Relaxed surfaces of In4As3Te (I-42m)

Miller indices refer to the conventional cell with roughly a = 6.4 Å, c = 12.8 Å. A slab's termination, or an adsorbate's site, needn't be the most stable one. Unless it was free, the lattice is the bulk crystal's, which may come from another functional.

A (112) slab (18 As, 24 In and 6 Te atoms), relaxed in r2SCAN+rVV10 with the first 24 atoms held:
48
Lattice="7.6957 0 0 0 17.7675 0 0 0 25.2281" pbc="T T F"
In 6.32 2.053 10.804
In 2.754 4.442 10.797
In 6.32 6.83 10.804
In 6.32 10.937 10.804
In 2.754 13.326 10.797
In 6.32 15.714 10.804
In 2.561 0 11.071
In 2.561 8.884 11.071
As 0 0 11.776
As 3.848 2.221 11.776
Te 0 4.442 11.776
As 3.848 6.663 11.776
As 0 8.884 11.776
As 3.848 11.105 11.776
Te 0 13.326 11.776
As 3.848 15.547 11.776
In 0.19 0 14.425
In 3.757 2.388 14.431
In 3.757 6.495 14.431
In 0.19 8.884 14.425
In 3.757 11.272 14.431
In 3.757 15.379 14.431
In 7.692 4.442 14.698
In 7.692 13.326 14.698
In 5.153 4.36 8.139
In 1.184 6.389 8.146
In 1.201 11.377 8.148
In 5.172 13.404 8.138
In 5.114 17.764 8.109
As 6.633 2.18 8.197
As 2.502 4.135 8.195
As 6.291 6.76 8.164
Te 2.663 8.873 8.194
As 6.309 11.004 8.162
As 2.524 13.626 8.188
As 6.643 15.593 8.194
Te 2.392 0.034 8.266
Te 5.119 8.862 15.419
Te 5.115 0.025 15.479
As 1.281 2.189 15.535
As 5.121 4.415 15.521
As 1.314 6.682 15.493
As 1.314 11.066 15.474
As 5.106 13.33 15.524
As 1.312 15.596 15.485
In 6.381 2.475 17.338
In 2.331 8.945 17.329
In 2.3 17.585 17.376

A (101) slab (18 As, 24 In and 6 Te atoms), relaxed in r2SCAN+rVV10 with the first 26 atoms held:
48
Lattice="7.6957 0 0 -2.568 11.4695 0 0 0 31.1971" pbc="T T F"
As 1.284 2.866 11.384
As 3.848 8.601 11.384
In 0.19 5.205 12.031
In 2.754 10.94 12.031
Te 5.132 4.587 12.789
Te 0 10.321 12.789
In 1.193 1.317 13.547
In 3.757 7.051 13.547
As 6.416 0.572 14.194
As 1.284 6.307 14.194
In 5.129 2.738 15.053
In -0.003 8.473 15.053
As 2.568 2.292 15.599
As 5.132 8.027 15.599
In 1.193 4.498 16.144
In 3.757 10.232 16.144
As 6.416 4.013 17.003
As 1.284 9.747 17.003
In 2.758 0.617 17.65
In 5.322 6.352 17.65
Te 2.568 5.733 18.408
Te -2.564 11.468 18.408
In 6.325 2.463 19.166
In 1.193 8.198 19.166
As 3.852 1.718 19.813
As -1.28 7.453 19.813
Te 2.822 9.151 7.346
In 5.801 6.7 7.59
As 3.626 5.117 8.41
As -1.361 10.655 8.454
In 1.231 10.954 8.611
In 2.481 7.248 9.402
In 0.119 1.216 9.674
As -0.079 6.745 9.93
As 5.169 1.244 10.043
In 3.745 3.533 10.406
In -1.347 8.971 10.537
In 2.525 3.832 20.741
In 5.278 9.625 20.822
As -0.074 3.393 21.247
As 2.626 9.219 21.151
In 6.248 5.634 21.812
In 3.922 0.077 22.007
In 6.882 1.048 22.523
In 2.305 7.026 22.583
As 3.848 4.954 22.721
As -1.232 10.916 22.772
Te -0.101 6.95 23.866

A (110) slab (18 As, 24 In and 6 Te atoms), relaxed in r2SCAN+rVV10:
48
Lattice="8.8838 0 0 0 12.5687 0 0 0 27.6656" pbc="T T F"
As 4.442 12.407 7.207
Te 0 12.517 7.288
In 2.438 1.208 8.114
In 6.446 1.208 8.114
In 0 5.132 8.595
As 2.192 9.302 9.258
As 6.692 9.302 9.258
In 4.442 10.711 9.331
In 4.442 4.602 9.5
As 2.091 3.304 9.575
As 6.793 3.304 9.575
In 0 10.759 9.64
In 2.357 8.077 11.547
In 6.526 8.077 11.547
Te 0 6.349 11.562
As 4.442 6.388 11.556
As 0 0.002 11.654
Te 4.442 0.045 11.667
In 2.041 1.717 11.707
In 6.843 1.717 11.707
In 4.442 4.725 13.598
As 2.235 9.51 13.808
As 6.648 9.51 13.808
In 0 10.998 13.762
As 2.235 3.226 13.858
As 6.648 3.226 13.858
In 0 4.713 13.904
In 4.442 11.009 14.068
As 0 6.287 16.012
Te 4.442 6.33 15.999
In 2.041 8.001 15.959
In 6.843 8.001 15.959
Te 0 0.064 16.104
As 4.442 0.103 16.109
In 2.357 1.793 16.119
In 6.526 1.793 16.119
In 0 4.475 18.026
As 2.091 9.588 18.09
As 6.793 9.588 18.09
In 4.442 10.887 18.166
In 4.442 4.427 18.335
As 2.192 3.018 18.408
As 6.692 3.018 18.408
In 0 11.416 19.071
In 2.438 7.492 19.551
In 6.446 7.492 19.551
Te 0 6.233 20.377
As 4.442 6.122 20.458
